Relaxed structures from a DFT study of an O vacancy in amorphous Ga-Zn oxide (Ga:Zn = 5:1)

They can include metastable forms and reference structures, such as a clean host or a free molecule. Learned potentials proposed many of the starting structures, and made any amorphous part.

A periodic cell (Ga60O101Zn12, charge +2), relaxed in HSE06:
173
Lattice="12.8622 0 0 0 12.8622 0 0 0 12.8622" pbc="T T T"
Ga 4.349 1.34 0.059
O 4.598 5.648 0.279
O 12.068 6.543 0.32
O 10.594 1.213 0.407
O 6.626 7.978 0.409
O 1.834 5.669 0.548
O 9.116 6.221 0.47
Ga 2.565 9.755 0.52
O 7.813 1.198 0.555
O 1.007 8.755 0.819
O 5.849 10.855 0.922
O 3.768 8.412 0.982
Ga 10.171 10.254 1.028
O 0.535 0.26 1.159
Ga 7.64 6.763 1.373
O 2.887 11.355 1.354
O 0.411 3.68 1.55
O 10.693 4.428 1.567
Ga 3.362 5.395 1.574
Ga 6.893 9.485 1.645
Ga 12.379 5.3 1.736
O 8.463 10.511 1.69
Ga 11.662 0.597 1.755
O 4.456 0.888 1.856
Zn 4.707 11.816 2.163
Ga 7.556 1.763 2.25
O 10.993 9.194 2.316
O 10.872 11.89 2.286
O 3.254 3.69 2.391
Zn 12.752 8.355 2.415
O 6.524 5.879 2.535
Ga 1.78 12.418 2.458
O 6.194 2.923 2.599
O 8.399 7.939 2.574
Ga 4.503 2.39 2.92
Ga 1.508 3.095 2.859
O 8.581 3.197 2.899
Zn 4.142 8.305 2.93
Ga 10.385 3.304 2.966
O 0.283 6.46 2.985
O 5.991 8.765 3.089
O 0.645 11.105 3.057
Zn 9.01 11.742 3.128
O 11.411 1.803 3.169
O 3.453 6.286 3.243
O 7.805 0.336 3.348
O 1.817 1.364 3.32
Ga 7.192 4.404 3.481
Ga 9.656 8.738 3.744
Ga 11.771 10.88 3.709
Ga 7.058 7.436 4.041
O 5.451 11.704 4.003
O 2.79 12.014 4.147
O 3.247 9.489 4.159
O 1.073 4.206 4.308
Ga 1.828 5.944 4.322
O 12.775 9.227 4.308
O 10.789 4.34 4.434
Ga 1.588 10.209 4.437
O 10.039 10.526 4.355
O 8.13 5.746 4.46
O 10.68 7.405 4.611
O 4.25 1.96 4.739
Ga 4.678 5.632 4.692
Ga 2.818 0.817 4.846
O 5.81 4.192 4.793
Ga 6.789 12.643 4.779
O 8.201 8.565 5.013
Zn 11.4 1.297 5.09
Ga 9.809 5.837 5.078
Ga 4.39 10.658 5.07
O 5.562 7.093 5.248
O 12.078 12.293 5.164
O 1.43 7.381 5.341
Ga 12.425 7.65 5.272
Ga 12.384 4.253 5.362
O 3.201 5.303 5.676
O 7.876 11.512 5.721
O 9.701 0.782 5.779
O 6.568 1.134 6.037
Ga 5.608 2.761 5.963
Zn 9.95 11.722 6.028
O 12.334 5.864 6.137
O 5.57 9.569 6.065
Ga 7.373 9.798 6.053
O 12.438 2.648 6.228
O 1.728 0.894 6.325
O 1.371 10.684 6.262
Ga 0.517 12.304 6.443
O 3.927 11.582 6.688
Ga 8.323 1.41 6.759
O 7.936 3.191 6.759
O 9.89 5.637 6.917
Ga 4.868 7.991 6.873
O 3.147 8.684 6.905
Ga 1.112 2.405 7.201
Ga 1.569 7.751 7.223
O 12.513 8.129 7.172
O 10.73 10.494 7.28
O 4.867 3.373 7.517
Ga 3.486 5.063 7.486
Ga 2.704 10.347 7.611
Ga 8.968 4.28 7.719
Ga 11.39 6.627 7.673
O 7.857 9.235 7.736
O 2.171 3.771 7.848
O 4.827 6.322 7.91
Ga 9.588 9.51 8.218
Zn 12.421 10.146 8.165
Ga 4.942 11.998 8.182
O 0.094 12.159 8.211
O 2.096 6.379 8.332
O 8.724 0.642 8.417
O 10.114 7.782 8.579
O 6.557 11.353 8.604
O 5.118 8.716 8.736
O 1.403 9.382 8.694
O 10.116 3.346 8.851
O 4.471 0.711 8.987
O 0.975 1.931 8.992
Ga 5.071 2.451 9.132
O 8.196 5.309 9.067
O 12.177 5.721 9.058
O 3.599 10.977 9.207
Ga 6.734 9.552 9.257
Ga 9.78 1.667 9.466
Ga 5.464 6.953 9.617
Ga 8.82 6.986 9.627
Zn 8.015 12.126 9.601
Ga 0.171 0.407 9.652
Ga 2.07 3.268 9.678
Ga 0.975 6.071 9.745
O 9.217 10.408 9.824
O 7.227 7.8 9.937
O 6.738 2.693 9.969
Zn 10.928 4.721 10.07
O 11.352 0.958 10.229
O 3.793 3.208 10.238
O 12.197 10.085 10.295
Ga 7.262 4.444 10.357
Ga 4.114 9.481 10.361
Zn 3.32 12.611 10.403
Ga 1.005 9.33 10.506
O 5.757 5.394 10.573
O 1.386 4.586 10.731
O 9.995 6.348 10.9
O 5.768 10.117 10.903
O 1.435 12.741 10.926
O 0.909 7.5 10.967
O 4.347 7.702 10.992
Ga 10.549 10.284 11.074
O 9.026 1.562 11.162
O 2.532 9.835 11.471
O 7.591 12.265 11.498
O 10.845 3.823 11.738
Zn 4.689 4.242 11.744
Ga 11.305 2.06 11.809
Ga 7.295 2.206 11.863
O 0.234 2.263 11.865
O 4.578 12.684 11.891
O 7.98 3.989 12.049
Ga 6.027 11.506 12.08
O 5.56 2.608 12.441
O 10.342 8.987 12.42
O 10.243 11.516 12.44
Ga 9.088 0.141 12.454
Ga 1.28 0.908 12.465
Ga 10.46 7.189 12.456
Zn 1.275 3.797 12.587
O 2.671 2.058 12.747
Ga 4.915 7.453 12.73
Ga 0.957 7.149 12.783
Ga 9.579 4.497 12.859

A periodic cell (Ga60O101Zn12, charge +2), relaxed in r2SCAN:
173
Lattice="12.8622 0 0 0 12.8622 0 0 0 12.8622" pbc="T T T"
O 12.259 6.519 0.026
Ga 4.428 1.648 0.105
O 2.677 2.183 0.077
O 9.611 8.23 0.135
O 10.648 1.058 0.233
O 2.234 5.727 0.287
O 6.749 8.357 0.45
Ga 2.613 9.832 0.353
O 7.99 5.594 0.466
O 7.928 1.38 0.561
O 1.107 8.746 0.575
O 5.073 6.019 0.79
Ga 8.195 7.307 0.988
O 3.894 8.676 0.98
Ga 9.88 9.918 0.961
O 5.691 11.109 1.123
O 2.827 11.495 1.055
O 0.525 0.247 1.201
O 10.482 4.721 1.387
O 0.434 4.087 1.509
Ga 3.51 5.574 1.61
Ga 12.165 5.552 1.643
Ga 11.652 0.663 1.734
Ga 6.655 9.703 1.792
O 4.688 1.168 1.894
O 8.388 10.349 1.952
Zn 12.783 8.668 2.072
Ga 7.545 1.841 2.303
O 10.974 9.297 2.317
Ga 1.589 12.028 2.315
Zn 4.454 12.108 2.306
O 3.357 3.882 2.438
O 10.942 12.024 2.421
Ga 10.372 3.507 2.789
O 8.449 7.602 2.775
O 11.429 2.024 2.948
Ga 1.52 3.496 2.851
O 12.715 6.84 2.867
Zn 4.094 8.352 2.941
O 0.7 10.525 2.898
Ga 4.566 2.592 3.058
O 6.328 3.037 3.119
O 3.241 6.615 3.097
Zn 9.13 11.831 3.096
O 7.727 0.23 3.163
O 5.973 8.677 3.176
O 8.723 2.957 3.276
O 1.378 1.847 3.463
Ga 11.77 10.805 3.678
O 2.758 12.357 3.695
Ga 9.598 8.777 3.792
O 5.4 11.701 4.031
O 3.241 9.62 4.129
O 10.918 4.583 4.211
Ga 7.039 7.435 4.181
O 1.203 4.626 4.325
O 10 10.541 4.356
Ga 7.515 3.768 4.546
O 7.968 5.591 4.544
Ga 2.501 1.046 4.609
Ga 2.377 6.068 4.598
O 12.517 9.22 4.63
Ga 1.476 9.6 4.61
O 10.55 7.426 4.658
Ga 12.42 7.353 4.716
Ga 6.832 12.589 4.677
Zn 11.482 1.265 4.767
O 4.08 2.021 4.802
O 12.331 12.307 4.821
Ga 9.728 5.852 4.986
O 8.179 8.579 5.107
Ga 4.404 10.636 5.114
Ga 12.457 4.356 5.265
O 1.498 7.576 5.261
O 5.678 7.003 5.439
O 9.854 0.601 5.541
O 6.798 1.253 5.73
O 6.028 3.884 5.729
O 7.839 11.551 5.807
O 3.461 5.373 5.925
O 12.313 2.686 5.997
Zn 9.921 11.617 6.043
O 12.45 5.981 6.077
O 5.607 9.604 6.112
O 8.579 3.217 6.232
Ga 7.415 9.831 6.168
O 1.433 10.585 6.23
Ga 0.583 12.222 6.243
O 1.69 0.863 6.274
Ga 5.26 2.247 6.254
Ga 5.332 5.444 6.346
Ga 8.529 1.358 6.514
O 3.908 11.568 6.652
O 9.99 5.678 6.835
Ga 4.93 8.128 7.007
O 3.171 8.711 6.979
Ga 0.736 2.172 7.199
O 10.637 10.316 7.207
Ga 1.551 7.828 7.279
O 12.589 8.13 7.479
Ga 9.166 4.256 7.603
Ga 2.927 4.787 7.577
Ga 11.422 6.697 7.629
Ga 2.723 10.438 7.689
O 4.937 1.146 7.772
O 4.485 3.782 7.847
Zn 12.473 10.087 7.788
O 1.651 3.572 7.948
O 5.218 6.493 7.945
O 7.792 9.341 7.905
O 12.828 12.061 7.942
Ga 4.992 12.156 8.052
O 8.773 0.684 8.223
O 2.091 6.313 8.27
Ga 9.565 9.484 8.365
O 10.041 7.709 8.699
O 10.143 3.289 8.827
O 8.106 5.243 8.832
O 1.459 9.481 8.752
O 6.521 11.539 8.812
O 0.479 1.626 8.942
O 5.041 8.888 8.87
Ga 4.73 2.449 9.122
O 12.133 5.708 9.061
O 3.634 11.357 9.196
Ga 9.808 1.582 9.411
Ga 6.668 9.705 9.42
Ga 0.981 5.967 9.717
Ga 8.723 6.856 9.658
Ga 0.029 12.772 9.683
Ga 1.603 2.806 9.82
Ga 5.529 7.004 9.781
Zn 8.052 12.272 9.755
O 6.415 2.572 9.858
O 9.371 10.594 9.852
O 3.247 1.956 10.042
Ga 7.047 4.294 10.003
O 7.243 7.862 10.048
Zn 11.02 4.589 10.052
O 11.25 0.793 10.303
O 12.486 10.993 10.296
Ga 4.029 9.553 10.388
Ga 0.76 9.398 10.505
Zn 3.277 12.792 10.539
O 1.475 4.453 10.634
O 5.829 5.419 10.706
O 1.123 7.467 10.793
O 8.724 1.186 10.913
Ga 10.833 10.535 10.968
O 1.427 12.796 11.029
O 9.841 6.15 11.094
O 4.407 7.755 11.107
O 5.636 10.214 11.052
O 11.704 8.871 11.168
O 2.457 9.892 11.34
O 8.066 3.825 11.505
Ga 11.447 2.01 11.747
O 10.781 3.696 11.686
Ga 7.275 2.15 11.761
O 0.371 2.338 11.808
O 7.653 11.966 11.76
O 4.747 0.161 11.852
Ga 10.928 7.439 11.954
Ga 5.938 11.609 12.234
Ga 9.082 0.059 12.51
Ga 9.418 4.71 12.518
Ga 1.367 0.946 12.554
O 5.743 2.881 12.593
Zn 1.476 3.91 12.612
Ga 1.193 7.109 12.599
O 10.206 11.24 12.568
Zn 6.227 4.819 12.67
Ga 5.075 7.698 12.826

A periodic cell (Ga60O101Zn12, charge +2), relaxed in HSE06:
173
Lattice="12.8622 0 0 0 12.8622 0 0 0 12.8622" pbc="T T T"
O 2.687 2.18 0.039
O 12.242 6.525 0.033
Ga 4.431 1.644 0.077
O 9.604 8.215 0.143
O 10.639 1.026 0.235
O 2.227 5.727 0.276
Ga 2.615 9.805 0.346
O 7.995 5.584 0.482
O 6.743 8.333 0.46
O 7.934 1.392 0.562
O 1.106 8.737 0.572
O 5.056 6.001 0.79
Ga 8.193 7.294 1.002
O 3.89 8.653 0.978
Ga 9.871 9.896 0.96
O 5.695 11.087 1.116
O 2.825 11.457 1.054
O 0.534 0.232 1.214
O 10.487 4.714 1.397
O 0.444 4.121 1.536
Ga 3.49 5.574 1.608
Ga 11.658 0.649 1.729
Ga 12.156 5.561 1.652
Ga 6.649 9.681 1.794
O 4.685 1.168 1.863
O 8.382 10.323 1.95
Zn 12.782 8.671 2.077
Ga 7.564 1.835 2.31
O 10.966 9.286 2.313
Ga 1.587 11.987 2.3
Zn 4.452 12.106 2.288
O 3.353 3.88 2.434
O 10.97 12.009 2.428
Ga 10.373 3.503 2.798
O 8.436 7.589 2.785
O 11.406 2.007 2.937
Ga 1.519 3.522 2.873
O 12.706 6.846 2.873
Zn 4.087 8.344 2.945
O 0.703 10.5 2.91
Ga 4.564 2.585 3.021
O 7.759 0.211 3.137
O 6.328 3.005 3.138
O 3.231 6.604 3.102
Zn 9.155 11.799 3.07
O 5.971 8.654 3.179
O 8.718 2.966 3.279
O 1.355 1.882 3.487
Ga 11.778 10.791 3.69
O 2.75 12.37 3.661
Ga 9.592 8.759 3.789
O 5.401 11.697 4.022
O 3.241 9.618 4.138
O 10.919 4.573 4.221
Ga 7.027 7.413 4.202
O 1.206 4.646 4.346
O 10.006 10.519 4.348
Ga 2.484 1.042 4.586
Ga 7.507 3.765 4.556
O 7.972 5.574 4.553
Ga 2.387 6.079 4.62
O 10.548 7.412 4.648
O 12.521 9.217 4.643
Ga 1.481 9.585 4.634
Ga 6.869 12.54 4.635
Ga 12.416 7.354 4.719
Zn 11.499 1.257 4.761
O 4.082 1.991 4.753
O 12.335 12.289 4.838
Ga 9.731 5.845 4.992
O 8.179 8.552 5.114
Ga 4.42 10.626 5.108
Ga 12.459 4.365 5.273
O 1.495 7.58 5.274
O 5.684 6.949 5.462
O 9.878 0.596 5.557
O 6.847 1.198 5.689
O 6.012 3.844 5.758
O 7.854 11.511 5.774
O 12.323 2.692 5.997
O 3.457 5.394 5.955
Zn 9.928 11.603 6.03
Ga 5.316 2.154 6.138
O 12.432 5.989 6.078
O 5.615 9.576 6.09
O 8.56 3.211 6.244
Ga 7.419 9.807 6.164
O 1.445 10.586 6.242
O 1.686 0.857 6.256
Ga 0.589 12.215 6.254
Ga 5.321 5.405 6.42
Ga 8.556 1.354 6.511
O 3.932 11.56 6.64
O 9.986 5.676 6.839
Ga 4.925 8.121 6.995
O 3.169 8.711 6.983
Ga 0.743 2.166 7.185
O 10.634 10.326 7.227
Ga 1.54 7.853 7.3
O 12.579 8.135 7.488
Ga 9.155 4.261 7.603
Ga 2.912 4.837 7.608
Ga 11.414 6.705 7.635
O 4.937 1.206 7.711
Ga 2.742 10.44 7.694
Zn 12.468 10.097 7.794
O 1.686 3.56 7.907
O 7.79 9.388 7.915
O 4.502 3.977 7.979
O 5.26 6.545 7.964
O 12.841 12.071 7.954
Ga 4.972 12.2 8.041
O 8.78 0.694 8.223
O 2.054 6.335 8.288
Ga 9.56 9.5 8.382
O 10.023 7.72 8.693
O 10.129 3.29 8.819
O 8.109 5.248 8.837
O 1.462 9.48 8.753
O 6.495 11.577 8.802
O 0.508 1.641 8.937
O 5.01 8.931 8.866
Ga 4.759 2.516 9.07
O 12.113 5.716 9.07
O 3.614 11.414 9.166
Ga 9.812 1.587 9.41
Ga 6.634 9.735 9.397
Ga 1.668 2.826 9.746
Ga 0.954 5.966 9.73
Ga 8.713 6.868 9.655
Zn 8.047 12.28 9.743
Ga 0.037 12.79 9.69
O 6.43 2.589 9.836
Ga 5.548 7.011 9.789
O 9.39 10.617 9.858
O 3.291 1.973 9.989
Ga 7.053 4.303 10.009
Zn 10.991 4.586 10.047
O 7.24 7.887 10.025
O 11.265 0.828 10.296
O 12.499 11.002 10.318
Ga 4.035 9.532 10.403
Ga 0.762 9.399 10.504
Zn 3.274 12.824 10.527
O 1.453 4.43 10.61
O 5.865 5.443 10.726
O 1.103 7.463 10.803
O 8.735 1.195 10.914
O 5.632 10.229 11.038
Ga 10.841 10.545 10.978
O 1.426 12.839 11.028
O 9.829 6.162 11.093
O 4.427 7.754 11.111
O 11.695 8.877 11.17
O 2.463 9.877 11.333
O 8.063 3.832 11.51
O 10.758 3.699 11.687
Ga 11.421 2.013 11.768
Ga 7.291 2.157 11.76
O 7.633 12 11.753
O 4.736 0.147 11.854
O 0.319 2.344 11.922
Ga 10.918 7.443 11.951
Ga 5.931 11.607 12.233
Ga 9.069 0.058 12.509
Ga 9.415 4.714 12.523
Ga 1.351 0.96 12.568
O 5.749 2.87 12.571
Zn 1.459 3.901 12.61
Ga 1.174 7.103 12.604
O 10.18 11.224 12.572
Zn 6.228 4.813 12.673
Ga 5.074 7.675 12.834

A periodic cell (Ga60O101Zn12, charge +2), relaxed in r2SCAN:
173
Lattice="12.8622 0 0 0 12.8622 0 0 0 12.8622" pbc="T T T"
Ga 4.385 1.639 0.121
Ga 9.265 4.275 0.247
O 10.527 0.784 0.266
O 2.587 2.046 0.313
O 7.516 0.884 0.364
O 2.195 5.722 0.443
O 9.741 8.095 0.415
Ga 2.591 9.946 0.376
O 6.787 8.305 0.486
O 1.128 8.8 0.626
O 5.056 6.029 0.726
O 7.957 5.495 0.841
O 5.727 11.095 0.917
O 0.441 12.672 0.921
O 3.824 8.673 0.971
Ga 9.875 9.823 0.993
Ga 11.53 12.297 1.078
Ga 8.195 7.238 1.155
O 2.882 11.54 1.213
O 0.475 3.926 1.48
Ga 3.587 5.461 1.599
Ga 12.326 5.482 1.607
O 8.974 2.906 1.654
O 10.571 4.967 1.657
Ga 6.664 9.764 1.698
O 11.491 10.161 1.815
O 8.393 10.497 1.809
O 4.852 1.092 1.875
Ga 7.563 1.712 1.992
Zn 12.78 8.706 2.112
Zn 4.628 12.046 2.234
O 3.504 3.732 2.346
Ga 1.776 12.456 2.449
Ga 1.713 2.983 2.472
O 12.73 6.878 2.722
O 6.502 3.039 2.796
Ga 10.16 3.633 2.844
O 10.896 12.49 2.804
O 8.347 7.874 2.887
Zn 3.906 8.302 2.899
Ga 4.718 2.485 3.034
O 1.751 1.317 3.106
O 5.746 8.959 3.081
Zn 9.036 11.832 3.09
O 7.863 0.464 3.313
O 3.51 6.319 3.285
O 0.751 11.166 3.268
O 6.341 6.042 3.469
O 11.438 2.67 3.686
Ga 7.241 4.462 3.709
Ga 11.78 10.922 3.695
O 5.739 11.551 3.88
O 3.183 12.157 3.859
O 1.367 3.968 4.098
O 9.031 4.524 4.117
Ga 6.714 7.783 4.085
Ga 9.345 8.741 4.225
O 12.722 9.089 4.223
O 3.194 9.467 4.248
O 10.013 10.433 4.238
Zn 11.103 0.931 4.389
Ga 2.243 5.525 4.438
Ga 1.484 9.983 4.505
Ga 12.381 7.204 4.615
O 11.798 5.282 4.714
O 4.403 2.045 4.817
Ga 12.559 3.633 4.836
O 10.461 7.42 4.761
Ga 6.881 12.655 4.762
Ga 5.026 5.696 4.855
Ga 4.383 10.791 4.909
Ga 3.27 0.602 5.146
Ga 10.065 5.665 5.139
O 1.317 6.885 5.148
O 6.142 4.229 5.206
O 11.975 12.172 5.206
O 7.845 8.639 5.283
O 5.413 7.329 5.532
O 9.657 0.639 5.597
O 3.504 5.12 5.739
O 7.878 11.481 5.81
Zn 9.945 11.636 6.045
O 6.688 1.106 6.069
Ga 5.748 2.708 6.126
O 1.767 0.932 6.181
O 1.485 10.795 6.201
O 4.208 12.185 6.228
Ga 0.536 12.414 6.303
O 12.483 2.777 6.391
O 5.251 9.812 6.358
Ga 7.092 9.951 6.388
Ga 8.455 1.331 6.743
O 12.383 7.467 6.807
O 8.107 3.108 6.884
O 10.047 5.515 6.97
Ga 1.351 7.27 6.976
O 2.797 8.448 6.987
Ga 4.629 8.03 7.069
O 10.636 10.246 7.182
Ga 1.109 2.334 7.263
Ga 3.574 4.872 7.597
O 4.975 3.361 7.664
Ga 2.207 10.031 7.736
Ga 9.111 4.196 7.855
Ga 11.23 6.65 7.924
O 7.741 9.176 7.934
Ga 4.81 11.824 7.942
O 2.365 3.506 7.971
O 0.004 12.317 8.033
O 4.696 6.269 8.12
O 1.924 6.052 8.191
Zn 12.18 10.528 8.238
O 8.914 0.502 8.348
Ga 9.498 9.434 8.31
O 6.465 11.286 8.565
O 0.798 9.317 8.71
O 4.474 0.53 8.804
O 9.963 7.713 8.789
O 4.994 8.647 8.847
O 3.43 10.805 8.844
O 0.804 1.821 9.024
O 8.12 5.293 9.015
O 10.143 3.312 9.092
Ga 4.906 2.267 9.157
O 12.032 5.754 9.317
Ga 6.571 9.548 9.421
Ga 9.845 1.558 9.518
Zn 7.987 12.093 9.508
Ga 0.147 0.175 9.746
Ga 1.979 3.026 9.777
Ga 0.966 5.985 9.753
Ga 5.348 6.883 9.814
O 9.438 10.525 9.804
O 6.577 2.514 9.911
Ga 8.652 6.895 9.851
Ga 7.073 4.286 10.128
O 7.114 7.818 10.157
Ga 3.91 9.499 10.322
O 12.46 11.084 10.318
Zn 3.411 0.251 10.395
O 11.348 0.873 10.372
O 3.56 2.418 10.42
Zn 10.86 4.635 10.401
Ga 0.671 9.359 10.598
O 1.419 4.492 10.711
O 5.775 5.356 10.765
O 1.207 7.481 10.833
O 5.497 10.248 10.912
O 1.609 12.849 10.936
O 8.794 1.3 11.021
Ga 10.839 10.515 10.961
O 9.796 6.24 11.172
O 4.321 7.76 11.15
O 11.699 8.871 11.28
O 2.376 9.923 11.337
O 7.671 11.8 11.43
Ga 7.176 2.097 11.739
O 7.953 3.835 11.748
O 4.765 0.203 11.838
Ga 11.343 1.963 11.967
O 0.258 2.246 12.007
O 10.687 3.662 12.036
Ga 10.969 7.356 12.042
Ga 5.947 11.652 12.056
Ga 8.946 12.834 12.353
Ga 1.324 0.852 12.535
Zn 1.309 3.886 12.564
O 10.246 11.217 12.6
O 5.697 2.869 12.664
Ga 1.278 7.147 12.653
Zn 6.242 4.772 12.751
O 12.373 6.429 12.82
Ga 5.063 7.722 12.838

A periodic cell (Ga60O101Zn12, charge +2), relaxed in HSE06:
173
Lattice="12.8622 0 0 0 12.8622 0 0 0 12.8622" pbc="T T T"
Ga 4.389 1.634 0.114
O 10.537 0.758 0.267
O 2.6 2.05 0.27
Ga 9.256 4.263 0.269
O 2.217 5.707 0.34
O 7.534 0.903 0.374
O 9.752 8.098 0.427
Ga 2.595 9.95 0.361
O 6.796 8.299 0.473
O 1.153 8.782 0.624
O 5.055 6.035 0.722
O 7.96 5.498 0.835
O 3.86 8.72 0.941
O 5.76 11.109 0.913
O 0.445 12.683 0.927
Ga 9.877 9.832 0.98
Ga 8.204 7.238 1.141
Ga 11.542 12.287 1.096
O 2.877 11.531 1.223
O 0.507 3.974 1.502
Ga 3.558 5.479 1.561
Ga 12.315 5.497 1.603
O 8.969 2.911 1.689
O 10.575 4.95 1.657
Ga 6.657 9.751 1.682
O 11.5 10.203 1.782
O 8.398 10.447 1.836
O 4.84 1.099 1.87
Ga 7.567 1.708 2.008
Zn 12.791 8.732 2.098
Zn 4.633 12.047 2.224
O 3.499 3.755 2.348
Ga 1.779 12.47 2.445
Ga 1.709 3.023 2.514
O 12.68 6.906 2.703
O 6.495 3.022 2.831
O 10.893 12.49 2.815
Ga 10.172 3.639 2.862
O 8.337 7.81 2.894
Zn 3.882 8.317 2.877
Ga 4.697 2.492 3.018
O 1.779 1.339 3.082
O 3.339 6.417 3.138
O 5.746 8.932 3.06
Zn 9.04 11.815 3.085
O 7.855 0.442 3.308
O 0.748 11.188 3.272
O 6.293 5.987 3.589
O 11.451 2.68 3.704
Ga 7.25 4.427 3.74
Ga 11.783 10.929 3.698
O 5.721 11.56 3.89
O 3.17 12.172 3.865
O 1.394 3.994 4.136
O 9.039 4.54 4.116
Ga 6.704 7.761 4.061
Ga 9.335 8.72 4.207
O 12.742 9.097 4.204
O 3.195 9.492 4.246
O 10.026 10.403 4.219
Zn 11.101 0.935 4.399
Ga 2.306 5.561 4.4
Ga 1.489 10.007 4.499
Ga 12.387 7.207 4.592
O 11.794 5.291 4.694
O 4.398 2.045 4.808
Ga 12.574 3.661 4.843
O 10.465 7.425 4.766
Ga 6.889 12.64 4.763
Ga 4.366 10.816 4.916
Ga 3.252 0.61 5.146
Ga 5.205 5.644 5.135
Ga 10.073 5.675 5.143
O 1.307 6.849 5.155
O 11.977 12.167 5.21
O 6.268 4.164 5.319
O 7.831 8.633 5.25
O 9.648 0.607 5.586
O 5.464 7.348 5.61
O 3.554 5.134 5.725
O 7.875 11.451 5.791
Zn 9.943 11.605 6.025
O 6.707 1.083 6.077
Ga 5.713 2.636 6.136
O 1.744 0.94 6.167
O 1.486 10.8 6.201
O 4.194 12.206 6.237
Ga 0.533 12.409 6.307
O 12.479 2.807 6.393
O 5.237 9.834 6.36
Ga 7.079 9.928 6.362
Ga 8.479 1.311 6.752
O 12.384 7.472 6.81
O 8.194 3.077 6.908
O 10.063 5.516 6.969
Ga 1.341 7.26 6.961
O 2.779 8.446 6.989
Ga 4.608 8.066 7.084
O 10.624 10.247 7.199
Ga 1.089 2.334 7.259
Ga 3.531 4.88 7.603
O 4.947 3.324 7.654
Ga 2.191 10.028 7.737
Ga 9.162 4.186 7.865
Ga 11.232 6.659 7.922
O 7.729 9.177 7.914
Ga 4.801 11.816 7.945
O 2.344 3.51 7.953
O 0.009 12.325 8.035
O 4.682 6.253 8.117
O 1.916 6.053 8.184
Zn 12.167 10.546 8.248
Ga 9.48 9.428 8.305
O 8.93 0.499 8.365
O 6.454 11.274 8.566
O 0.787 9.335 8.711
O 4.487 0.515 8.822
O 9.95 7.711 8.771
O 4.985 8.636 8.848
O 3.43 10.784 8.833
O 0.808 1.818 9.017
O 8.143 5.272 9.017
O 10.177 3.31 9.113
Ga 4.914 2.254 9.159
O 12.025 5.766 9.317
Ga 6.562 9.537 9.404
Ga 9.852 1.563 9.53
Zn 7.98 12.085 9.495
Ga 0.14 0.182 9.747
Ga 0.955 5.981 9.747
Ga 1.977 3.029 9.758
Ga 5.347 6.871 9.807
Ga 8.651 6.887 9.834
O 9.419 10.499 9.807
O 6.576 2.514 9.92
Ga 7.088 4.278 10.128
O 7.111 7.806 10.123
Ga 3.91 9.494 10.323
O 12.436 11.084 10.314
Zn 3.401 0.267 10.405
O 11.356 0.888 10.38
O 3.554 2.42 10.393
Zn 10.861 4.643 10.422
Ga 0.66 9.363 10.59
O 1.396 4.479 10.686
O 5.788 5.35 10.748
O 1.188 7.483 10.816
O 1.591 0.003 10.939
O 5.499 10.239 10.905
O 8.812 1.324 11.038
Ga 10.822 10.511 10.958
O 4.33 7.757 11.14
O 9.796 6.263 11.161
O 11.695 8.881 11.286
O 2.369 9.917 11.327
O 7.656 11.842 11.418
Ga 7.185 2.105 11.748
O 4.753 0.19 11.846
O 7.948 3.84 11.756
Ga 11.332 1.963 11.983
O 0.24 2.257 12.046
Ga 10.966 7.365 12.039
Ga 5.943 11.648 12.044
O 10.667 3.656 12.052
Ga 8.946 12.843 12.35
Ga 1.314 0.867 12.538
Zn 1.336 3.88 12.564
Ga 1.27 7.14 12.63
O 10.21 11.211 12.582
O 5.698 2.862 12.662
Zn 6.232 4.774 12.738
O 12.365 6.437 12.815
Ga 5.066 7.722 12.829
